Relaxed structures from a DFT study of an adlayer of C6H6 on Si-terminated Mo5Si3(110)

They can include metastable forms and reference structures, such as a clean host or a free molecule. Learned potentials proposed many of the starting structures, and made any amorphous part.

A slab (C42H42Mo50Si40), relaxed in rev-vdW-DF2 with the first 35 atoms held:
174
Lattice="14.0363 0 0 -6.6495 11.9353 0 0 0 27.5" pbc="T T F"
Si 1.071 0.597 6
Si 3.213 1.79 6
Si 5.356 2.984 6
Si 7.498 4.177 6
Si 9.64 5.371 6
Si -2.254 6.564 6
Si -0.111 7.758 6
Si 2.031 8.951 6
Si 4.173 10.145 6
Si 6.316 11.339 6
Mo 5.286 0.589 7.01
Mo 10.893 0.604 7.01
Mo 1.141 2.991 7.01
Mo 9.571 2.977 7.01
Mo -0.181 5.364 7.01
Mo 5.425 5.378 7.01
Mo -4.326 7.765 7.01
Mo 4.104 7.751 7.01
Mo -5.648 10.138 7.01
Mo -0.042 10.152 7.01
Si 8.089 0.597 7.129
Si -1.662 2.984 7.129
Si 2.622 5.371 7.129
Si 6.907 7.758 7.129
Si -2.845 10.145 7.129
Mo 2.634 0.311 8.058
Mo -0.491 0.882 8.058
Mo 6.918 2.699 8.058
Mo 3.793 3.269 8.058
Mo -2.833 5.086 8.058
Mo 8.078 5.656 8.058
Mo 1.451 7.473 8.058
Mo -1.674 8.043 8.058
Mo 5.736 9.86 8.058
Mo 2.611 10.43 8.058
Mo 7.035 0.013 9.409
Mo 9.142 1.183 9.416
Si 4.856 1.411 9.377
Si 1.589 2.191 9.376
Mo 11.31 2.405 9.422
Mo -0.607 3.571 9.409
Si 9.115 3.796 9.4
Si 5.905 4.57 9.386
Mo 1.562 4.794 9.422
Mo 3.679 5.947 9.424
Si -0.645 6.166 9.379
Si 10.15 6.94 9.386
Mo 5.856 7.17 9.431
Mo 7.962 8.338 9.432
Si 3.65 8.548 9.378
Si 0.407 9.353 9.378
Mo -3.892 9.556 9.421
Mo -1.794 10.74 9.419
Si -6.088 10.938 9.375
Si 4.688 11.737 9.383
Mo 2.647 0.293 10.73
Mo 13.527 0.89 10.719
Mo 3.769 3.293 10.724
Mo 1.461 7.455 10.735
Mo -1.683 8.079 10.726
Mo 5.755 9.825 10.724
Mo 2.614 10.455 10.733
Mo 6.945 2.672 10.775
Mo -2.812 5.072 10.771
Mo 8.072 5.694 10.83
Mo 5.276 0.584 11.719
Mo 1.135 2.986 11.727
Mo -0.172 5.373 11.729
Mo 5.344 5.394 11.709
Mo 4.097 7.745 11.734
Mo -4.309 7.856 11.713
Mo -5.635 10.136 11.73
Mo -0.034 10.155 11.728
Si 8.047 0.577 11.775
Mo 10.904 0.592 11.765
Mo 9.63 2.919 11.79
Si -1.612 3 11.762
Si 2.591 5.364 11.842
Si 6.896 7.75 11.842
Si -2.821 10.165 11.835
Si 1.069 0.597 12.749
Si 5.298 2.99 12.744
Si 3.197 1.788 12.763
Si 7.394 4.198 12.775
Si 9.658 5.51 12.82
Si -2.24 6.63 12.767
Si -0.109 7.779 12.76
Si 2.03 8.963 12.763
Si 4.193 10.124 12.764
Si 6.325 11.321 12.754
H 10.612 1.301 14.144
C 9.845 2.096 14.142
C 10.303 3.427 14.081
H 11.382 3.607 14.094
C 9.451 4.585 14.515
H 7.838 9.085 14.528
C 7.97 4.178 14.633
H -3.358 11.046 14.726
H -0.903 11.459 14.697
H -0.844 1.792 14.848
C 8.58 1.795 14.798
H 3.322 4.267 14.856
H 8.357 0.755 15.048
H 4.438 6.479 15.015
C 7.725 2.796 15.125
H 7.383 4.936 15.171
H 9.847 5.095 15.41
H 1.972 6.956 15.59
H 9.42 7.511 15.595
C 7.847 8.984 15.617
C -1.444 11.455 15.65
H 1.471 2.07 15.695
H 6.803 2.591 15.673
C 4.009 4.47 15.683
H 1 4.67 15.735
H 3.533 11.146 15.684
C -2.823 11.227 15.663
C 4.626 5.72 15.782
C 0.915 6.828 15.835
C -0.653 1.761 15.925
C 0.372 5.545 15.916
H 3.873 8.709 15.919
H 6.305 10.466 15.921
H 0.542 8.952 16.019
C 0.111 7.949 16.071
C -0.976 5.379 16.241
C 8.735 8.091 16.22
H -1.394 4.374 16.323
C 0.649 1.928 16.402
C -1.239 7.787 16.39
C 6.986 9.757 16.397
H 11.313 1.434 16.452
H 3.818 2.491 16.541
C -1.777 6.5 16.476
C 4.276 3.479 16.632
H -1.868 8.661 16.575
C 3.299 10.659 16.636
H -2.827 6.368 16.747
C 12.332 1.562 16.822
C 5.504 5.988 16.835
C 3.49 9.283 16.767
C -0.758 11.658 16.848
H 0.322 11.813 16.843
H 5.992 6.963 16.909
H -4.593 11.031 16.885
C -3.517 11.211 16.874
H 9.322 0.548 17.614
C 8.756 7.967 17.61
C 5.154 3.747 17.686
C 2.822 11.405 17.716
C 0.896 1.91 17.775
C 5.765 4.999 17.788
C 7.003 9.63 17.788
C 3.198 8.647 17.974
H 1.913 2.05 18.147
H 9.455 7.278 18.092
H 3.344 7.57 18.072
C -2.83 11.419 18.073
C -1.451 11.638 18.061
C 12.581 1.529 18.195
H 5.368 2.968 18.421
C 7.889 8.734 18.393
H 6.324 10.232 18.396
H 6.456 5.207 18.609
C -0.155 1.709 18.671
H 11.759 1.36 18.894
C 2.529 10.77 18.924
H -3.376 11.4 19.019
H -0.91 11.783 18.999
C 2.716 9.392 19.052
H 7.906 8.636 19.48
H 0.039 1.693 19.746
H 2.152 11.35 19.769
H 2.481 8.895 19.995

A slab (C42H42Mo50Si40), relaxed in rev-vdW-DF2 with the first 35 atoms held:
174
Lattice="14.0363 0 0 -6.6495 11.9353 0 0 0 27.5" pbc="T T F"
Si 1.071 0.597 6
Si 3.213 1.79 6
Si 5.356 2.984 6
Si 7.498 4.177 6
Si 9.64 5.371 6
Si -2.254 6.564 6
Si -0.111 7.758 6
Si 2.031 8.951 6
Si 4.173 10.145 6
Si 6.316 11.339 6
Mo 5.286 0.589 7.01
Mo 10.893 0.604 7.01
Mo 1.141 2.991 7.01
Mo 9.571 2.977 7.01
Mo -0.181 5.364 7.01
Mo 5.425 5.378 7.01
Mo -4.326 7.765 7.01
Mo 4.104 7.751 7.01
Mo -5.648 10.138 7.01
Mo -0.042 10.152 7.01
Si 8.089 0.597 7.129
Si -1.662 2.984 7.129
Si 2.622 5.371 7.129
Si 6.907 7.758 7.129
Si -2.845 10.145 7.129
Mo 2.634 0.311 8.058
Mo -0.491 0.882 8.058
Mo 6.918 2.699 8.058
Mo 3.793 3.269 8.058
Mo -2.833 5.086 8.058
Mo 8.078 5.656 8.058
Mo 1.451 7.473 8.058
Mo -1.674 8.043 8.058
Mo 5.736 9.86 8.058
Mo 2.611 10.43 8.058
Mo 7.035 0.016 9.418
Mo 9.139 1.187 9.423
Si 4.855 1.415 9.381
Si 1.59 2.192 9.374
Mo 11.31 2.404 9.422
Mo -0.611 3.57 9.415
Si 9.116 3.792 9.411
Si 5.902 4.566 9.386
Mo 1.559 4.793 9.418
Mo 3.678 5.946 9.419
Si -0.65 6.165 9.378
Si 10.155 6.941 9.385
Mo 5.857 7.17 9.429
Mo 7.964 8.34 9.43
Si 3.651 8.547 9.375
Si 0.403 9.353 9.377
Mo -3.891 9.558 9.42
Mo -1.793 10.743 9.42
Si -6.086 10.94 9.373
Si 4.689 11.737 9.373
Mo 2.645 0.296 10.727
Mo 13.533 0.893 10.718
Mo 3.765 3.294 10.732
Mo 1.459 7.452 10.727
Mo -1.68 8.077 10.732
Mo 5.759 9.825 10.717
Mo 2.608 10.455 10.724
Mo 6.933 2.672 10.787
Mo -2.815 5.065 10.774
Mo 8.065 5.704 10.816
Mo 5.276 0.59 11.728
Mo 10.91 0.579 11.726
Mo 1.128 2.989 11.725
Mo -0.173 5.37 11.723
Mo 5.332 5.401 11.704
Mo 4.096 7.749 11.729
Mo -4.311 7.866 11.708
Mo -5.639 10.148 11.731
Mo -0.034 10.158 11.729
Si 8.062 0.587 11.8
Mo 9.606 2.929 11.816
Si -1.637 2.986 11.779
Si 2.589 5.362 11.831
Si 6.899 7.759 11.844
Si -2.82 10.17 11.828
Si 2.032 8.954 12.748
Si 6.319 11.329 12.745
Si 1.074 0.603 12.764
Si 3.197 1.785 12.761
Si 5.285 3.005 12.771
Si 7.383 4.231 12.766
Si 9.652 5.524 12.801
Si -2.242 6.626 12.761
Si -0.097 7.773 12.768
Si 4.192 10.129 12.751
H 11.294 3.594 14.142
C 10.209 3.465 14.169
H 10.402 1.334 14.32
C 9.696 2.174 14.337
C 9.41 4.687 14.525
C 7.911 4.348 14.635
H 2.022 6.275 14.747
H 6.669 9.045 14.718
H -2.84 10.629 14.66
H -1.02 1.891 14.865
H 8.969 8.13 14.918
C 8.413 1.967 14.976
H 1.199 3.941 15.04
H 7.339 5.175 15.082
H -0.431 11.016 15.136
C 7.593 3.022 15.215
H 2.684 10.917 15.181
H 8.144 0.962 15.304
C 2.621 5.549 15.305
H 9.816 5.231 15.397
C 2.157 4.244 15.474
H -0.389 5.979 15.628
C -2.534 11.043 15.625
H 4.208 6.957 15.715
H -1.711 8.085 15.698
C 7.008 8.632 15.673
H 7.207 11.648 15.714
H 6.652 2.891 15.754
C 8.299 8.112 15.784
H 1.621 8.747 15.762
C 13.02 1.691 15.942
C 3.846 5.935 15.851
C -1.181 11.262 15.894
C 2.919 3.318 16.191
C 2.704 10.563 16.217
H 2.559 2.295 16.322
C 13.505 0.471 16.418
H -4.554 11.154 16.38
H -1.865 3.611 16.473
C 2.113 9.339 16.538
C 4.606 5.014 16.576
C -0.645 6.429 16.591
C -1.388 7.61 16.629
C -3.499 11.339 16.59
C 4.142 3.706 16.745
H 5.15 9.06 16.696
C 12.548 2.652 16.838
C 6.153 8.634 16.777
H 10.448 0.345 16.957
H 5.559 5.324 17.014
C 8.736 7.58 17
H 9.751 7.189 17.095
C -0.79 11.777 17.132
C 3.326 11.327 17.207
H 4.728 2.98 17.314
H 0.27 11.921 17.355
H 0.379 4.918 17.745
C 13.527 0.213 17.789
C -0.218 5.831 17.78
C -3.11 11.869 17.823
C -1.71 8.197 17.856
C 2.142 8.873 17.852
H -2.28 9.127 17.882
C 6.587 8.097 17.991
C 4.893 0.149 18.093
C 7.877 7.57 18.102
H 1.676 7.917 18.099
C 12.569 2.395 18.21
H 7.244 11.186 18.154
C 3.35 10.861 18.524
H 2.783 0.175 18.574
C 13.062 1.178 18.685
C 2.759 9.637 18.845
H 12.207 3.152 18.909
H 5.915 8.094 18.852
C -0.552 6.409 19.006
C -1.297 7.591 19.043
H 5.199 0.55 19.062
H 8.218 7.154 19.052
H 3.838 11.456 19.299
H 13.08 0.978 19.759
H -0.221 5.941 19.936
H 2.776 9.276 19.876
H -1.548 8.048 20.003

A slab (C42H42Mo50Si40), relaxed in rev-vdW-DF2 with the first 35 atoms held:
174
Lattice="14.0363 0 0 -6.6495 11.9353 0 0 0 27.5" pbc="T T F"
Si 1.071 0.597 6
Si 3.213 1.79 6
Si 5.356 2.984 6
Si 7.498 4.177 6
Si 9.64 5.371 6
Si -2.254 6.564 6
Si -0.111 7.758 6
Si 2.031 8.951 6
Si 4.173 10.145 6
Si 6.316 11.339 6
Mo 5.286 0.589 7.01
Mo 10.893 0.604 7.01
Mo 1.141 2.991 7.01
Mo 9.571 2.977 7.01
Mo -0.181 5.364 7.01
Mo 5.425 5.378 7.01
Mo -4.326 7.765 7.01
Mo 4.104 7.751 7.01
Mo -5.648 10.138 7.01
Mo -0.042 10.152 7.01
Si 8.089 0.597 7.129
Si -1.662 2.984 7.129
Si 2.622 5.371 7.129
Si 6.907 7.758 7.129
Si -2.845 10.145 7.129
Mo 2.634 0.311 8.058
Mo -0.491 0.882 8.058
Mo 6.918 2.699 8.058
Mo 3.793 3.269 8.058
Mo -2.833 5.086 8.058
Mo 8.078 5.656 8.058
Mo 1.451 7.473 8.058
Mo -1.674 8.043 8.058
Mo 5.736 9.86 8.058
Mo 2.611 10.43 8.058
Mo 7.034 0.013 9.409
Mo 9.141 1.183 9.418
Si 4.856 1.412 9.379
Si 1.589 2.188 9.375
Mo 11.308 2.403 9.424
Mo -0.606 3.57 9.402
Si 9.107 3.797 9.392
Si 5.905 4.571 9.389
Mo 1.564 4.792 9.415
Mo 3.681 5.947 9.42
Si -0.641 6.168 9.376
Si 10.148 6.944 9.385
Mo 5.856 7.172 9.43
Mo 7.961 8.341 9.432
Si 3.65 8.552 9.379
Si 0.408 9.354 9.38
Mo -3.892 9.557 9.422
Mo -1.794 10.74 9.42
Si -6.092 10.939 9.377
Si 4.686 11.74 9.396
Mo 2.644 0.291 10.73
Mo 13.517 0.888 10.723
Mo 3.768 3.292 10.728
Mo 1.465 7.455 10.73
Mo -1.676 8.078 10.733
Mo 5.749 9.832 10.731
Mo 2.618 10.465 10.739
Mo 6.943 2.673 10.781
Mo -2.81 5.072 10.755
Mo 8.072 5.691 10.835
Mo 5.272 0.59 11.724
Mo 1.135 2.99 11.722
Mo -0.168 5.374 11.72
Mo 5.347 5.392 11.715
Mo 4.103 7.741 11.73
Mo -4.309 7.852 11.716
Mo -5.634 10.135 11.733
Mo -0.04 10.159 11.731
Si 8.031 0.573 11.774
Mo 10.889 0.611 11.82
Mo 9.64 2.919 11.773
Si -1.594 3.009 11.751
Si 2.595 5.361 11.827
Si 6.902 7.753 11.836
Si -2.823 10.164 11.832
Si 1.063 0.605 12.748
Si 3.193 1.786 12.759
Si 5.287 2.999 12.765
Si 7.402 4.184 12.782
Si 9.665 5.487 12.815
Si -2.24 6.615 12.755
Si -0.094 7.773 12.771
Si 2.03 8.963 12.753
Si 4.186 10.121 12.781
Si 6.329 11.319 12.758
C 9.935 2.068 14.023
C 10.359 3.421 14.023
H 10.75 1.31 14.08
H 11.433 3.623 14.055
C 9.487 4.545 14.503
C 8.015 4.101 14.627
H 6.661 8.734 14.632
H -2.802 11.114 14.571
C 8.693 1.726 14.716
H 2.025 6.422 14.668
H 8.782 7.485 14.94
H 8.527 0.68 14.982
H 1.434 4.042 15.041
C 7.823 2.697 15.085
H 7.424 4.829 15.203
C 2.717 5.769 15.209
C 2.378 4.434 15.43
H 9.887 5.043 15.403
H 4.206 7.311 15.479
H -5.049 10.546 15.477
H 0.402 1.745 15.572
H 6.918 2.454 15.647
H -0.61 6.202 15.603
H -2.251 8.071 15.581
C 6.993 8.468 15.64
C -3.066 11.395 15.594
C 3.936 6.27 15.669
C 8.18 7.754 15.815
H 0.602 10.614 15.783
H 1.912 8.519 15.935
H 6.45 11.608 15.867
H 5.495 0.378 15.981
C -0.576 1.794 16.058
C 3.256 3.595 16.12
C -4.327 11.076 16.103
C 12.706 0.629 16.221
H 2.997 2.548 16.293
C 4.515 0.125 16.393
H -0.479 3.923 16.41
C 4.812 5.438 16.37
C -1.069 3.012 16.527
C -0.778 6.787 16.512
C -1.699 7.837 16.497
C 4.47 4.102 16.595
H 5.303 9.403 16.614
H 5.758 5.839 16.743
C 6.234 8.848 16.749
C 1.965 9.249 16.745
C 1.228 10.431 16.661
C 11.46 0.683 16.849
H 4.215 11.711 16.974
H 5.149 3.449 17.149
C 8.608 7.412 17.099
C 11.725 3.068 17.164
H 9.549 6.875 17.239
C 10.971 1.904 17.322
C -4.658 11.423 17.416
H 11.351 4.024 17.538
H 7.35 0.348 17.643
C -1.91 8.597 17.649
H -2.628 9.418 17.638
C 4.189 0.462 17.708
H 0.67 5.688 17.683
C -0.065 6.497 17.677
C 1.275 11.357 17.706
H 9.994 1.944 17.808
H -5.644 11.173 17.812
H 3.301 8.051 17.942
C 2.742 8.987 17.875
C 6.661 8.505 18.034
C 2.927 0.146 18.218
C 7.847 7.787 18.209
H 4.918 0.973 18.342
C -0.273 7.26 18.827
C -1.194 8.309 18.813
C 2.054 11.098 18.834
H 6.067 8.801 18.901
C 2.787 9.912 18.919
H 2.67 0.415 19.244
H 8.186 7.526 19.213
H 0.294 7.043 19.735
H -1.349 8.912 19.709
H 2.091 11.822 19.651
H 3.39 9.707 19.806

A slab (Mo50Si40), relaxed in rev-vdW-DF2 with the first 35 atoms held:
90
Lattice="14.0363 0 0 -6.6495 11.9353 0 0 0 27.5" pbc="T T F"
Si 1.071 0.597 6
Si 3.213 1.79 6
Si 5.356 2.984 6
Si 7.498 4.177 6
Si 9.64 5.371 6
Si -2.254 6.564 6
Si -0.111 7.758 6
Si 2.031 8.951 6
Si 4.173 10.145 6
Si 6.316 11.339 6
Mo 5.286 0.589 7.01
Mo 10.893 0.604 7.01
Mo 1.141 2.991 7.01
Mo 9.571 2.977 7.01
Mo -0.181 5.364 7.01
Mo 5.425 5.378 7.01
Mo -4.326 7.765 7.01
Mo 4.104 7.751 7.01
Mo -5.648 10.138 7.01
Mo -0.042 10.152 7.01
Si 8.089 0.597 7.129
Si -1.662 2.984 7.129
Si 2.622 5.371 7.129
Si 6.907 7.758 7.129
Si -2.845 10.145 7.129
Mo 2.634 0.311 8.058
Mo -0.491 0.882 8.058
Mo 6.918 2.699 8.058
Mo 3.793 3.269 8.058
Mo -2.833 5.086 8.058
Mo 8.078 5.656 8.058
Mo 1.451 7.473 8.058
Mo -1.674 8.043 8.058
Mo 5.736 9.86 8.058
Mo 2.611 10.43 8.058
Mo 7.036 0.012 9.428
Mo 9.143 1.182 9.428
Si 4.838 1.394 9.378
Si 1.588 2.187 9.378
Mo 11.321 2.398 9.428
Mo -0.61 3.57 9.428
Si 9.123 3.78 9.378
Si 5.872 4.574 9.378
Mo 1.57 4.785 9.428
Mo 3.675 5.957 9.428
Si -0.628 6.168 9.378
Si -3.878 6.962 9.378
Mo 5.854 7.172 9.428
Mo 7.96 8.342 9.428
Si 3.657 8.555 9.378
Si 0.406 9.348 9.378
Mo -3.898 9.561 9.428
Mo -1.792 10.73 9.428
Si -6.096 10.941 9.378
Si 4.691 11.735 9.378
Mo 2.647 0.286 10.726
Mo -0.505 0.907 10.726
Mo 6.932 2.673 10.726
Mo 3.78 3.294 10.726
Mo -2.82 5.06 10.726
Mo 8.065 5.681 10.726
Mo 1.465 7.448 10.726
Mo -1.687 8.069 10.726
Mo 5.749 9.835 10.727
Mo 2.598 10.456 10.726
Mo 5.287 0.591 11.731
Mo 10.891 0.603 11.731
Mo 1.14 2.99 11.731
Mo 9.572 2.977 11.731
Mo -0.18 5.365 11.731
Mo 5.424 5.377 11.731
Mo -4.327 7.764 11.731
Mo 4.105 7.752 11.731
Mo -5.648 10.139 11.731
Mo -0.043 10.151 11.731
Si 8.089 0.597 11.841
Si -1.662 2.984 11.841
Si 2.622 5.371 11.841
Si 6.907 7.757 11.842
Si -2.845 10.145 11.841
Si 1.071 0.597 12.755
Si 3.213 1.79 12.752
Si 5.356 2.984 12.756
Si 7.498 4.177 12.752
Si 9.641 5.371 12.755
Si -2.254 6.565 12.753
Si -0.111 7.758 12.755
Si 2.031 8.952 12.752
Si 4.173 10.145 12.756
Si 6.316 11.339 12.753
